Relaxed structures: amorphous Al49Zr31Hf20 oxynitride with 28% N

A learned potential made each cell by melting and quenching, and DFT then relaxed it at 0 K.

A cell of the glass, with its volume free (Al19Hf8N17O43Zr12), relaxed in r2SCAN+rVV10:
99
Lattice="10.4689 0 0 0 10.4689 0 0 0 10.4689" pbc="T T T"
N 5.029 5.028 0.032
Al 2.167 7.908 0.051
O 5.969 2.338 0.193
N 7.81 10.349 0.446
O 10.245 4.885 0.471
Zr 9.413 9.086 0.68
Zr 0.965 1.474 0.873
Al 3.245 10.044 0.912
Al 7.182 1.424 1.086
O 8.403 7.357 1.093
Al 6.459 9.18 1.071
Al 3.346 5.224 1.201
O 4.976 10.223 1.18
O 8.429 2.7 1.392
N 3.578 3.343 1.554
Hf 5.708 3.722 1.667
O 7.053 5.342 1.74
N 2.301 8.517 1.767
N 10.408 0.079 1.93
Al 0.366 4.825 2.137
O 0.669 3.057 2.184
O 1.893 5.636 2.292
N 2.686 0.634 2.425
O 4.297 6.216 2.52
O 6.354 1.719 2.66
Al 8.202 6.545 2.736
N 6.625 9.09 2.893
Al 1.421 9.816 2.919
Al 2.847 7.222 2.977
O 9.486 5.264 3.17
Zr 9.434 1.973 3.294
Hf 4.947 10.431 3.293
Zr 2.701 2.507 3.364
O 9.242 7.951 3.577
O 5.589 3.993 3.675
Al 5.539 5.771 3.734
O 3.935 8.781 3.899
O 4.336 1.693 4.284
N 7.207 6.202 4.349
O 9.074 0.37 4.401
O 0.682 2.007 4.376
Al 6.173 2.401 4.425
O 8.059 3.075 4.353
Zr 7.703 9.242 4.523
N 2.024 6.868 4.671
Al 8.435 4.811 4.774
N 1.176 9.439 4.767
O 6.314 0.378 4.915
O 3.011 3.833 4.89
Hf 0.032 7.436 5.019
O 4.622 6.153 5.24
Al 2.948 5.496 5.355
Zr 2.895 8.612 5.625
O 9.816 5.603 5.737
Zr 0.197 0.632 5.885
O 6.79 8.274 6.132
O 5.834 2.577 6.228
O 7.636 4.672 6.489
Hf 6.248 6.335 6.465
O 9.612 8.215 6.644
N 2.161 1.603 6.744
Zr 3.687 2.987 6.768
O 4.141 9.817 6.767
O 8.12 10.329 6.846
Zr 6.01 0.492 6.995
O 9.761 2.198 7.018
O 2.801 5.103 7.009
O 1.904 8.476 7.467
Al 7.853 8.647 7.616
Al 6.884 3.514 7.707
O 5.44 4.581 7.694
Hf 9.172 5.523 7.713
O 4.809 7.115 7.917
N 0.472 0.093 7.959
O 7.582 6.877 8.131
Hf 2.611 10.425 8.117
O 4.484 1.393 8.217
O 7.204 1.853 8.248
Hf 0.909 2.518 8.209
Al 0.193 8.613 8.248
O 0.286 4.424 8.383
O 6.326 9.488 8.422
Zr 8.885 0.747 8.607
Zr 3.821 5.432 8.742
O 10.377 6.822 8.712
N 2.892 3.455 8.81
Al 5.073 8.447 9.025
O 8.99 9.1 8.991
N 7.978 4.429 9.196
Al 0.77 5.585 9.629
O 3.495 8.945 9.732
N 10.112 2.071 9.847
Hf 3.993 2.31 10.016
O 0.726 8.765 10.044
N 2.529 0.859 10.1
N 2.408 6.136 10.191
Zr 6.898 6.004 10.273
Al 9.1 3.554 10.399
O 5.935 7.866 10.463

A cell of the glass, with its volume free (Al19Hf8N17O43Zr12), relaxed in r2SCAN+rVV10:
99
Lattice="10.6369 0 0 0 10.6369 0 0 0 10.6369" pbc="T T T"
Al 5.465 6.085 0.022
N 6.286 1.704 0.053
Al 1.998 7.265 0.131
Al 9.692 7.45 0.226
Al 7.116 8.562 0.251
O 9.284 5.634 0.398
O 4.085 0.191 0.558
Zr 0.215 1.915 0.69
N 0.539 8.501 0.702
O 1.795 5.598 0.787
O 3.086 8.384 0.872
N 5.667 9 1.217
N 8.481 8.188 1.35
Al 5.803 0.319 1.377
Hf 5.827 3.518 1.654
O 5.537 6.139 1.79
Zr 9.501 10.052 1.936
O 7.498 0.092 2.035
N 0.515 3.459 2.006
N 0.796 0.468 2.189
Zr 2.219 9.65 2.302
O 9.324 1.552 2.435
Zr 9.258 4.47 2.423
N 7.494 3.464 2.625
Zr 2.151 4.504 2.646
Al 5.371 7.736 2.559
O 5.637 1.58 2.743
O 4.075 3.691 2.72
Al 7.601 1.587 3.102
Al 8.327 7.634 3.083
O 3.376 0.211 3.34
O 3.835 7.869 3.408
N 9.183 6.14 3.57
Zr 0.372 1.907 3.775
O 6.707 8.06 3.794
O 9.185 9.057 3.839
O 1.306 8.893 3.967
Zr 3.878 1.953 4.059
O 9.679 3.437 4.237
N 1.507 5.749 4.185
N 2.082 3.035 4.284
O 7.765 0.796 4.784
Al 10.475 6.294 4.794
Zr 2.553 7.485 4.805
Al 10.459 9.306 5.144
Hf 7.159 9.432 5.289
N 0.091 0.545 5.369
Al 8.85 4.069 5.637
O 7.288 4.806 5.566
O 4.538 2.891 5.776
Hf 1.861 4.489 5.944
O 3.083 0.855 6.047
O 3.535 5.666 6.015
N 0.281 7.655 5.99
O 5.473 10.074 5.951
O 10.304 5.053 6.204
Al 8.96 0.914 6.256
O 8.991 9.645 6.319
Zr 5.608 4.498 6.465
O 3.344 8.254 6.492
Al 1.293 0.821 6.733
O 9.061 2.679 6.674
Al 3.469 2.323 7.139
N 1.626 2.683 7.076
O 7.218 8.211 7.134
Hf 3.951 10.007 7.24
O 5.518 6.159 7.648
O 7.878 0.54 7.739
O 6.531 3.248 7.74
Zr 10.612 6.778 7.79
O 1.867 10.122 7.783
N 1.665 5.433 7.978
Hf 3.494 6.794 7.967
Al 8.277 9.349 8.047
Zr 10.526 2.945 8.121
O 3.916 3.837 8.117
O 10.46 0.962 8.157
Al 7.068 6.804 8.168
O 8.485 5.677 8.373
O 4.051 1.236 8.504
O 4.297 8.86 8.891
O 1.632 7.756 9.012
N 9.612 8.305 8.96
Hf 5.461 3.053 9.33
Zr 0.617 9.673 9.409
O 7.39 9.75 9.64
Hf 7.959 1.093 9.665
Hf 2.502 4.522 9.71
O 8.934 3.008 9.778
O 0.93 3.232 9.869
Al 8.229 4.713 9.901
N 3.79 6.184 9.902
O 6.665 7.174 9.869
Al 3.27 1.292 10.142
O 1.65 0.7 10.3
N 6.413 4.501 10.428
O 9.607 0.305 10.622
O 3.645 2.977 10.59
Al 4.345 9.142 10.619

A cell of the glass, with its volume free (Al19Hf8N17O43Zr12), relaxed in r2SCAN+rVV10:
99
Lattice="10.5921 0 0 0 10.5921 0 0 0 10.5921" pbc="T T T"
O 6.064 0.34 0.013
O 10.373 9.954 0.124
O 6.04 2.986 0.423
Al 8.955 4.596 0.412
O 7.748 5.965 0.395
Al 2.163 3.192 0.648
Al 4.491 0.742 0.733
O 3.757 9.738 0.917
N 8.108 8.709 1.111
Zr 1.636 9.678 1.106
O 3.647 4.313 1.237
O 9.139 1.081 1.438
Al 7.216 7.163 1.705
N 0.298 8.195 1.745
Al 9.46 9.813 1.727
Al 4.975 3.322 1.753
O 9.122 3.95 2.017
O 1.29 3.411 2.241
O 4.486 1.665 2.254
O 5.541 7.064 2.327
O 1.027 0.442 2.443
Zr 10.319 2.123 2.796
O 6.09 10.083 2.87
O 2.377 6.159 2.992
Al 1.409 7.572 3.093
O 2.61 8.981 3.108
O 5.682 3.913 3.165
N 7.912 6.424 3.267
Hf 4.641 8.641 3.261
Al 1.404 4.787 3.363
O 9.255 9.859 3.482
Al 8.828 4.8 3.625
O 10.448 5.74 3.817
Al 7.575 10.233 3.851
Zr 5.167 1.136 4.111
Zr 5.912 5.624 4.079
O 9.604 3.295 4.31
Zr 9.203 7.756 4.264
O 7.336 1.297 4.379
N 0.698 8.09 4.743
Zr 1.304 10.144 4.677
O 0.246 1.283 4.784
O 4.962 7.394 4.808
O 3.203 1.293 4.968
O 7.529 8.862 4.969
N 4.8 9.885 5.026
N 1.602 4.206 5.097
N 7.492 4.565 5.141
Al 7.286 2.751 5.482
O 4.403 4.948 5.454
O 5.479 2.425 5.661
Zr 0.771 6.134 5.832
Zr 3.302 3.188 5.852
Zr 0.053 2.945 6.096
N 9.219 6.819 6.162
Hf 6.001 8.559 6.267
Al 7.808 5.691 6.548
N 1.848 10.124 6.657
Hf 3.785 10.537 6.689
N 8.622 2.362 6.851
O 9.707 9.567 6.895
O 1.698 2.429 7.1
N 6.255 6.647 7.077
Hf 4.288 5.864 7.232
O 2.331 6.428 7.175
O 6.639 10.268 7.212
O 0.177 4.834 7.379
Zr 8.422 0.364 7.571
O 3.743 3.95 7.645
Al 9.315 7.966 7.596
O 4.303 8.732 7.581
O 3.974 1.431 7.996
Al 0.728 9.615 8.047
O 7.981 5.038 8.209
Al 8.113 3.335 8.334
O 10.568 0.722 8.538
O 6.604 2.433 8.645
N 0.262 7.872 8.657
Zr 2.002 1.444 8.874
Hf 1.158 5.952 8.931
N 8.144 8.214 8.984
Hf 4.779 3.091 9.164
Hf 6.675 6.53 9.231
N 4.963 5.282 9.321
O 2.112 10.011 9.418
O 8.258 0.514 9.627
Zr 3.881 8.584 9.653
O 2.124 4.426 9.908
O 8.699 3.047 10.024
N 2.685 7.059 10.108
N 5.729 8.068 10.184
Al 7.091 9.352 10.244
Al 9.912 1.086 10.267
Al 7.145 1.787 10.311
O 10.213 5.715 10.343
N 3.422 1.997 10.425
Al 3.549 5.516 10.532
Hf 9.679 7.74 10.481
O 0.806 2.081 10.56

A cell of the glass, with its volume free (Al20Hf7N16O44Zr12), relaxed in r2SCAN+rVV10:
99
Lattice="10.6026 0 0 0 10.6026 0 0 0 10.6026" pbc="T T T"
Hf 0.606 6.815 0.027
N 1.213 4.963 0.262
O 2.327 7.84 0.336
Zr 10.066 3.825 0.359
Al 5.547 9.094 0.48
Zr 7.214 1.296 0.649
O 9.585 7.848 0.716
Zr 2.643 3.64 0.932
Zr 6.639 4.527 0.935
Al 3.869 0.578 1
N 0.03 10.453 1.161
O 4.645 4.393 1.252
O 5.842 10.56 1.365
N 7.357 6.402 1.608
O 4.896 7.831 1.564
N 0.592 2.922 1.775
Al 3.179 8.163 1.865
Al 9.802 9.045 1.995
O 8.612 4.277 2.112
O 3.051 9.897 2.13
Al 10.391 1.319 2.207
O 8.634 1.641 2.311
O 4.14 1.727 2.417
O 6.423 3.02 2.42
Al 8.728 5.909 2.843
Al 4.621 3.653 2.962
O 2.803 4.016 2.951
O 10.428 6.139 2.993
O 8.455 8.943 3.136
Zr 6.036 7.003 3.206
O 2.478 7.257 3.211
Al 8.026 3.012 3.326
O 0.334 8.692 3.447
Hf 0.996 3.498 3.708
N 0.692 1.297 3.837
Zr 1.769 10.234 3.77
N 4.928 5.42 3.939
Al 4.707 1.222 4.038
Al 0.76 6.982 4.226
O 7.788 6.311 4.341
Al 3.303 6.213 4.415
O 5.449 8.417 4.369
O 9.698 3.667 4.472
O 4.567 2.861 4.631
O 3.464 0.23 4.828
O 6.149 0.553 4.848
O 1.668 5.378 4.836
Hf 9.285 9.152 4.925
N 7.266 3.088 5.073
O 8.952 0.485 5.18
Al 5.977 9.554 5.56
O 1.575 2.857 5.651
Hf 5.568 4.203 5.737
O 3.079 7.259 5.806
N 1.042 9.95 5.796
Al 7.512 1.378 5.863
Zr 0.143 1.344 5.989
Al 8.747 3.697 5.964
N 10.383 7.422 5.99
N 7.613 8.936 6.182
Al 2.065 4.413 6.3
Zr 7.583 6.835 6.402
O 3.715 4.496 6.757
N 5.714 6.265 6.757
Zr 2.983 10.582 6.82
O 9.107 2.236 6.885
Al 4.369 7.555 6.889
O 4.729 9.317 6.851
N 8.502 5.001 7.21
Al 0.666 8.727 7.268
O 6.783 0.728 7.438
O 1.316 1.086 7.732
O 1.007 4.581 7.653
Zr 10.263 6.012 7.689
O 3.9 1.513 7.821
N 6.017 3.549 7.761
O 2.233 9.218 8.148
O 9.974 9.786 8.067
Al 5.613 1.845 8.302
O 8.419 7.554 8.276
Zr 7.915 9.673 8.314
Hf 4.768 5.186 8.543
Al 7.509 4.208 8.645
O 3.978 7.166 8.626
O 0.684 7.446 8.735
Hf 2.293 2.481 8.854
O 3.365 4.114 9.461
Al 3.13 8.471 9.462
O 0.153 2.454 9.614
N 6.549 5.515 9.65
Zr 10.452 0.443 9.763
O 9.513 5.685 9.818
N 8.435 0.391 9.89
O 6.793 8.695 9.925
O 5.728 1.775 10.042
O 7.983 3.35 10.241
Hf 7.905 7.007 10.235
O 4.112 9.703 10.256
N 2.696 1.68 10.592

A cell of the glass, with its volume free (Al19Hf8N17O43Zr12), relaxed in r2SCAN+rVV10:
99
Lattice="10.5004 0 0 0 10.5004 0 0 0 10.5004" pbc="T T T"
Al 2.161 8.032 -0.001
N 1.785 3.862 0.081
O 5.332 6.454 0.233
Zr 7.105 7.386 0.194
Al 4.747 10.22 0.321
Zr 6.016 2.878 0.353
N 8.986 8.579 0.358
Al 4.025 5.288 0.46
O 0.259 6.426 0.711
O 6.302 9.304 0.738
Zr 8.185 0.006 0.757
Hf 0.369 2.599 1.139
O 1.969 1.215 1.447
Al 8.237 4.984 1.517
O 4.312 3.657 1.684
Zr 1.56 5.301 1.7
N 6.97 3.775 1.836
N 2.019 8.433 1.8
O 4.739 0.648 1.894
O 9.802 0.916 1.878
O 9.796 4.19 2.05
Zr 9.856 7.604 1.983
O 3.411 6.018 2.058
N 7.986 6.755 2.197
O 1.677 3.456 2.692
Al 3.535 7.68 2.718
Hf 1.347 10.175 2.661
O 7.552 0.193 2.831
Zr 3.241 2.166 2.881
Al 5.59 4.107 2.963
Al 5.808 10.179 2.972
N 5.161 8.457 3.275
O 0.524 5.982 3.432
O 10.239 9.056 3.488
Al 9.046 1.018 3.567
O 5.109 2.623 3.845
Al 9.827 4.523 3.872
N 5.515 5.576 4.015
Zr 6.819 7.151 4.006
N 2.811 10.483 3.992
O 0.421 1.159 4.194
O 8.793 2.736 4.225
O 2.946 7.434 4.439
O 8.334 5.247 4.511
O 5.63 0.082 4.807
Al 1.476 6.45 4.912
O 2.833 2.49 5.065
O 0.275 3.912 5.223
Zr 4.074 9.078 5.29
O 8.911 0.494 5.353
N 7.85 8.606 5.388
Al 1.837 0.788 5.45
Al 10.008 2.237 5.539
Hf 9.903 8.922 5.494
O 2.523 5.173 5.563
Hf 4.769 1.913 5.686
Zr 4.451 5.886 5.726
Al 7.237 10.483 5.732
Zr 7.662 3.853 5.88
N 0.166 7.118 5.897
O 5.683 7.541 5.951
Al 1.792 3.621 6.121
O 5.56 4.007 6.177
O 6.738 1.749 6.29
O 3.472 0.317 6.489
O 0.929 9.957 6.494
O 0.985 1.962 6.585
N 9.067 2.8 7.134
N 3.439 8.146 7.124
Al 7.133 8.222 7.13
O 8.181 5.417 7.164
Al 9.674 6.44 7.213
O 6.692 9.99 7.4
O 4.454 2.414 7.689
O 4.665 5.645 7.757
O 8.959 8.008 7.825
O 2.164 3.89 7.903
Zr 2.434 9.656 8.038
Al 5.253 4.044 8.055
Hf 10.274 1.561 8.345
Hf 6.281 1.292 8.384
O 10.456 5.479 8.47
O 6.453 7.681 8.708
N 6.765 3.342 8.806
Hf 8.707 4.164 8.839
Hf 4.401 7.354 8.821
O 1.704 1.03 8.963
O 9.304 0.005 9.067
Al 1.55 5.107 9.129
O 0.99 8.623 9.246
Al 9.749 8.818 9.202
Zr 2.944 2.545 9.334
O 4.577 1.209 9.79
O 4.482 4.01 9.754
N 3.63 9.092 9.834
N 9.829 2.768 9.886
N 2.746 6.331 9.895
N 7.05 1.196 10.244
O 8.124 5.511 10.31

A cell of the glass, with its volume free (Al19Hf8N17O43Zr12), relaxed in r2SCAN+rVV10:
99
Lattice="10.568 0 0 0 10.568 0 0 0 10.568" pbc="T T T"
Zr 5.97 2.292 0.032
Zr 1.546 0.499 0.115
N 9.651 7.828 0.206
O 6.84 7.452 0.396
O 3.945 2.884 0.606
O 10.179 0.154 0.729
O 4.163 6.043 0.7
Al 3.289 7.659 0.718
N 7.737 2.023 1.037
Al 9.609 6.141 0.968
Zr 0.876 3.858 1.146
Zr 6.255 5.655 1.077
Al 4.216 10.288 1.247
O 8.209 5.093 1.318
O 7.546 9.804 1.333
O 5.362 0.978 1.656
O 4.843 8.704 1.695
N 2.681 0.543 1.944
Al 6.652 8.376 2.038
Hf 9.42 9.313 1.96
O 0.183 5.739 2.223
Al 7.088 0.701 2.331
N 10.218 2.738 2.287
O 2.437 4.024 2.346
N 2.352 8.001 2.309
O 5.549 4.026 2.474
Zr 8.297 3.4 2.569
Zr 3.668 2.431 2.676
N 5.926 6.711 2.919
O 8.286 7.843 2.964
Al 2.006 9.668 2.999
O 0.332 9.976 3.287
O 8.561 0.132 3.498
O 7.04 2.088 3.584
Al 4.831 5.249 3.58
Hf 1.517 6.47 3.552
O 6.193 9.587 3.571
Zr 4.368 8.176 3.738
Zr 10.52 1.477 3.861
O 8.098 4.83 4.065
O 3.465 6.252 4.067
O 4.663 1.491 4.431
O 3.13 9.718 4.366
O 1.911 1.962 4.493
O 3.92 3.797 4.451
Hf 7.394 6.833 4.576
Al 7.398 10.095 4.775
O 0.704 4.853 4.855
Zr 5.919 3.024 4.956
O 1.068 7.65 4.982
N 9.499 2.619 5.124
O 5.822 5.149 5.138
Al 9.487 4.648 5.206
O 9.23 6.507 5.507
N 5.276 7.619 5.477
Zr 3.292 0.686 5.732
Zr 2.192 3.805 5.74
O 7.573 8.619 5.81
Al 4.702 6.032 6.239
N 7.41 0.514 6.342
Al 10.536 7.407 6.319
O 8.753 4.441 6.833
O 3.138 5.434 6.763
O 9.949 8.985 6.887
O 1.792 10.433 6.864
Hf 8.588 2.229 6.956
O 3.063 2.428 6.968
N 6.391 2.899 6.955
N 4.662 10.311 7.1
Hf 5.696 8.367 7.254
Al 8.373 9.736 7.253
Al 5.97 1.063 7.424
O 0.87 3.605 7.499
O 5.861 6.231 7.612
Al 0.301 10.201 7.777
N 0.611 6.64 7.952
O 3.738 7.796 7.997
N 9.407 0.661 8.165
Hf 6.968 4.601 8.251
Al 2.483 6.25 8.33
Hf 10.049 4.843 8.438
Hf 3.076 9.714 8.443
O 7.441 8.757 8.451
Al 2.112 2.763 8.617
O 8.31 6.074 8.936
N 8.524 3.249 8.963
O 6.155 1.035 9.157
O 2.837 1.137 9.173
O 2.738 4.482 9.197
N 1.108 9.508 9.243
Al 0.589 7.77 9.573
Al 8.077 7.668 9.71
N 5.817 4.326 9.956
O 2.164 7.047 10.021
Zr 9.279 1.72 10.054
N 0.798 2.415 10.118
Al 4 4.488 10.395
O 10.487 5.107 10.375
O 3.515 9.436 10.426
